Relaxed structures: BaMgBi2

In BaMgBi2, every Ba atom was replaced by La or Eu. Each began in the structure of BaMgBi2, and the atoms and the lattice relaxed within its symmetry.

BaMgBi2 (I4/mmm), unstable to distortion according to a learned potential, relaxed in r2SCAN (VASP):
{"group": "I4/mmm", "cell": {"a": 4.688, "c": 25.17}, "sites": [["Ba", "4e", 0, 0, 0.1119], ["Bi", "4c", 0, 0.5, 0], ["Bi", "4e", 0, 0, 0.3218], ["Mg", "4d", 0, 0.5, 0.25]]}

BaMgBi2 (I4/mmm), unstable to distortion according to a learned potential, relaxed in HSE06 (our DFT code):
{"group": "I4/mmm", "cell": {"a": 4.678, "c": 25.118}, "sites": [["Ba", "4e", 0, 0, 0.1118], ["Bi", "4c", 0, 0.5, 0], ["Bi", "4e", 0, 0, 0.3225], ["Mg", "4d", 0, 0.5, 0.25]]}

BaMgBi2 (I4/mmm), unstable to distortion according to a learned potential, relaxed in HISS (our DFT code):
{"group": "I4/mmm", "cell": {"a": 4.668, "c": 25.182}, "sites": [["Ba", "4e", 0, 0, 0.1112], ["Bi", "4c", 0, 0.5, 0], ["Bi", "4e", 0, 0, 0.3218], ["Mg", "4d", 0, 0.5, 0.25]]}

LaMgBi2 (I4/mmm), relaxed in r2SCAN (VASP):
{"group": "I4/mmm", "cell": {"a": 4.666, "c": 22.385}, "sites": [["Bi", "4c", 0, 0.5, 0], ["Bi", "4e", 0, 0, 0.3342], ["La", "4e", 0, 0, 0.1058], ["Mg", "4d", 0, 0.5, 0.25]]}

LaMgBi2 (I4/mmm), relaxed in HSE06 (our DFT code):
{"group": "I4/mmm", "cell": {"a": 4.648, "c": 22.328}, "sites": [["Bi", "4c", 0, 0.5, 0], ["Bi", "4e", 0, 0, 0.3355], ["La", "4e", 0, 0, 0.1059], ["Mg", "4d", 0, 0.5, 0.25]]}

LaMgBi2 (I4/mmm), relaxed in HISS (our DFT code):
{"group": "I4/mmm", "cell": {"a": 4.642, "c": 22.423}, "sites": [["Bi", "4c", 0, 0.5, 0], ["Bi", "4e", 0, 0, 0.3344], ["La", "4e", 0, 0, 0.1051], ["Mg", "4d", 0, 0.5, 0.25]]}

EuMgBi2 (I4/mmm), spin-polarized, relaxed in r2SCAN (VASP):
{"group": "I4/mmm", "cell": {"a": 4.594, "c": 23.165}, "sites": [["Bi", "4c", 0, 0.5, 0], ["Bi", "4e", 0, 0, 0.3313], ["Eu", "4e", 0, 0, 0.1101], ["Mg", "4d", 0, 0.5, 0.25]]}

EuMgBi2 (I4/mmm), spin-polarized, relaxed in HSE06 (our DFT code):
{"group": "I4/mmm", "cell": {"a": 4.595, "c": 23.6}, "sites": [["Bi", "4c", 0, 0.5, 0], ["Bi", "4e", 0, 0, 0.3297], ["Eu", "4e", 0, 0, 0.1114], ["Mg", "4d", 0, 0.5, 0.25]]}

EuMgBi2 (I4/mmm), spin-polarized, relaxed in HISS (our DFT code):
{"group": "I4/mmm", "cell": {"a": 4.586, "c": 23.736}, "sites": [["Bi", "4c", 0, 0.5, 0], ["Bi", "4e", 0, 0, 0.3286], ["Eu", "4e", 0, 0, 0.1106], ["Mg", "4d", 0, 0.5, 0.25]]}
